Relaxed surfaces of LiPr2Ni2 (P4/mbm)

Miller indices refer to the conventional cell with roughly a = 7.5 Å, c = 3.8 Å. A slab's termination, or an adsorbate's site, needn't be the most stable one. Unless it was free, the lattice is the bulk crystal's, which may come from another functional.

A (110) slab with H added as an adsorbate (HLi8Ni16Pr16), relaxed in RPBE with the first 26 atoms held:
41
Lattice="7.8575 0 0 0 10.8093 0 0 0 26.3693" pbc="T T F"
Li 0 10.556 6.626
Li 3.929 10.556 6.626
Pr 1.964 2.782 7.465
Pr 5.893 2.782 7.465
Ni 0 8.312 8.081
Ni 3.929 8.312 8.081
Ni 0 1.463 8.96
Ni 3.929 1.463 8.96
Pr 1.964 6.294 9.132
Pr 5.893 6.294 9.132
Ni 0 3.97 9.237
Ni 3.929 3.97 9.237
Pr 1.964 10.041 9.268
Pr 5.893 10.041 9.268
Ni 0 8.107 10.471
Ni 3.929 8.107 10.471
Pr 1.964 2.702 11.138
Pr 5.893 2.702 11.138
Li 0 0 11.935
Li 3.929 0 11.935
Li 0 5.405 11.935
Li 3.929 5.405 11.935
Pr 1.964 8.107 12.731
Pr 5.893 8.107 12.731
Ni 0 2.702 13.398
Ni 3.929 2.702 13.398
Pr 5.893 4.61 14.635
Ni 0.002 9.367 14.612
Ni 3.927 9.367 14.612
Pr 5.893 0.859 14.705
Ni 3.967 6.868 14.736
Ni 7.819 6.868 14.736
Pr 1.964 0.848 14.784
Pr 1.964 4.607 14.752
Ni 3.993 2.807 15.794
Ni 7.793 2.807 15.794
Pr 1.964 7.936 16.4
Pr 5.893 8.166 16.355
H 1.964 5.614 17.203
Li 0.147 5.066 17.281
Li 3.782 5.066 17.281

A (110) slab with H added as an adsorbate (HLi8Ni16Pr16), relaxed in RPBE with the first 26 atoms held:
41
Lattice="7.8575 0 0 0 10.8093 0 0 0 26.3693" pbc="T T F"
Li 0 10.556 6.626
Li 3.929 10.556 6.626
Pr 1.964 2.782 7.465
Pr 5.893 2.782 7.465
Ni 0 8.312 8.081
Ni 3.929 8.312 8.081
Ni 0 1.463 8.96
Ni 3.929 1.463 8.96
Pr 1.964 6.294 9.132
Pr 5.893 6.294 9.132
Ni 0 3.97 9.237
Ni 3.929 3.97 9.237
Pr 1.964 10.041 9.268
Pr 5.893 10.041 9.268
Ni 0 8.107 10.471
Ni 3.929 8.107 10.471
Pr 1.964 2.702 11.138
Pr 5.893 2.702 11.138
Li 0 0 11.935
Li 3.929 0 11.935
Li 0 5.405 11.935
Li 3.929 5.405 11.935
Pr 1.964 8.107 12.731
Pr 5.893 8.107 12.731
Ni 0 2.702 13.398
Ni 3.929 2.702 13.398
Pr 1.968 4.647 14.595
Pr 5.889 4.647 14.595
Ni 3.929 9.371 14.653
Pr 1.951 0.898 14.778
Pr 5.907 0.898 14.778
Ni 0 6.908 14.788
Ni 0 9.478 14.802
Ni 3.929 6.876 14.889
Ni 3.929 2.9 15.779
Ni 0 2.983 15.782
H 0 10.281 16.198
Pr 1.937 8.202 16.401
Pr 5.921 8.202 16.401
Li 0 5.203 17.242
Li 3.929 5.156 17.26

A (110) slab with H added as an adsorbate (HLi8Ni16Pr16), relaxed in RPBE with the first 26 atoms held:
41
Lattice="7.8575 0 0 0 10.8093 0 0 0 26.3693" pbc="T T F"
Li 0 10.556 6.626
Li 3.929 10.556 6.626
Pr 1.964 2.782 7.465
Pr 5.893 2.782 7.465
Ni 0 8.312 8.081
Ni 3.929 8.312 8.081
Ni 0 1.463 8.96
Ni 3.929 1.463 8.96
Pr 1.964 6.294 9.132
Pr 5.893 6.294 9.132
Ni 0 3.97 9.237
Ni 3.929 3.97 9.237
Pr 1.964 10.041 9.268
Pr 5.893 10.041 9.268
Ni 0 8.107 10.471
Ni 3.929 8.107 10.471
Pr 1.964 2.702 11.138
Pr 5.893 2.702 11.138
Li 0 0 11.935
Li 3.929 0 11.935
Li 0 5.405 11.935
Li 3.929 5.405 11.935
Pr 1.964 8.107 12.731
Pr 5.893 8.107 12.731
Ni 0 2.702 13.398
Ni 3.929 2.702 13.398
Pr 5.909 4.661 14.539
Ni 0.043 9.372 14.64
Ni 3.92 9.373 14.629
Pr 1.987 0.905 14.741
Pr 5.914 0.87 14.679
Pr 1.976 4.6 14.717
Ni 0.044 6.879 14.888
Ni 3.943 6.872 14.904
Ni 0.063 2.934 15.793
Ni 4.128 2.907 15.791
Pr 1.994 8.195 16.41
Pr 5.921 8.195 16.388
H 0.94 3.507 16.977
Li 7.815 5.121 17.241
Li 4.082 5.182 17.226

A (110) slab with NH added as an adsorbate (HLi8NNi16Pr16), relaxed in RPBE with the first 26 atoms held:
42
Lattice="7.8575 0 0 0 10.8093 0 0 0 26.3693" pbc="T T F"
Li 0 10.556 6.626
Li 3.929 10.556 6.626
Pr 1.964 2.782 7.465
Pr 5.893 2.782 7.465
Ni 0 8.312 8.081
Ni 3.929 8.312 8.081
Ni 0 1.463 8.96
Ni 3.929 1.463 8.96
Pr 1.964 6.294 9.132
Pr 5.893 6.294 9.132
Ni 0 3.97 9.237
Ni 3.929 3.97 9.237
Pr 1.964 10.041 9.268
Pr 5.893 10.041 9.268
Ni 0 8.107 10.471
Ni 3.929 8.107 10.471
Pr 1.964 2.702 11.138
Pr 5.893 2.702 11.138
Li 0 0 11.935
Li 3.929 0 11.935
Li 0 5.405 11.935
Li 3.929 5.405 11.935
Pr 1.964 8.107 12.731
Pr 5.893 8.107 12.731
Ni 0 2.702 13.398
Ni 3.929 2.702 13.398
Ni 0 6.915 14.535
Pr 1.969 4.642 14.587
Pr 5.888 4.642 14.587
Ni 3.929 9.314 14.642
Ni 0 9.372 14.59
Pr 1.965 0.88 14.754
Pr 5.892 0.88 14.754
Ni 3.929 6.865 14.987
Ni 3.929 2.881 15.783
Ni 0 2.972 15.794
Pr 1.809 8.104 16.579
Pr 6.049 8.104 16.579
Li 3.929 5.097 17.226
Li 0 5.443 17.401
N 0 7.36 17.939
H 0 7.521 18.96

A (110) slab with NH added as an adsorbate (HLi8NNi16Pr16), relaxed in RPBE with the first 26 atoms held:
42
Lattice="7.8575 0 0 0 10.8093 0 0 0 26.3693" pbc="T T F"
Li 0 10.556 6.626
Li 3.929 10.556 6.626
Pr 1.964 2.782 7.465
Pr 5.893 2.782 7.465
Ni 0 8.312 8.081
Ni 3.929 8.312 8.081
Ni 0 1.463 8.96
Ni 3.929 1.463 8.96
Pr 1.964 6.294 9.132
Pr 5.893 6.294 9.132
Ni 0 3.97 9.237
Ni 3.929 3.97 9.237
Pr 1.964 10.041 9.268
Pr 5.893 10.041 9.268
Ni 0 8.107 10.471
Ni 3.929 8.107 10.471
Pr 1.964 2.702 11.138
Pr 5.893 2.702 11.138
Li 0 0 11.935
Li 3.929 0 11.935
Li 0 5.405 11.935
Li 3.929 5.405 11.935
Pr 1.964 8.107 12.731
Pr 5.893 8.107 12.731
Ni 0 2.702 13.398
Ni 3.929 2.702 13.398
Pr 5.893 0.84 14.647
Pr 5.893 4.647 14.566
Ni 0.004 9.365 14.634
Ni 3.923 9.366 14.633
Ni 3.984 6.931 14.676
Ni 7.802 6.93 14.676
Pr 1.964 0.85 14.792
Pr 1.964 4.581 14.908
Ni 4.125 2.792 15.786
Ni 7.661 2.792 15.786
Pr 5.892 8.237 16.376
Pr 1.966 7.809 16.568
Li 3.94 5.233 17.253
Li 7.849 5.233 17.252
N 1.966 5.614 17.343
H 1.965 4.968 18.151
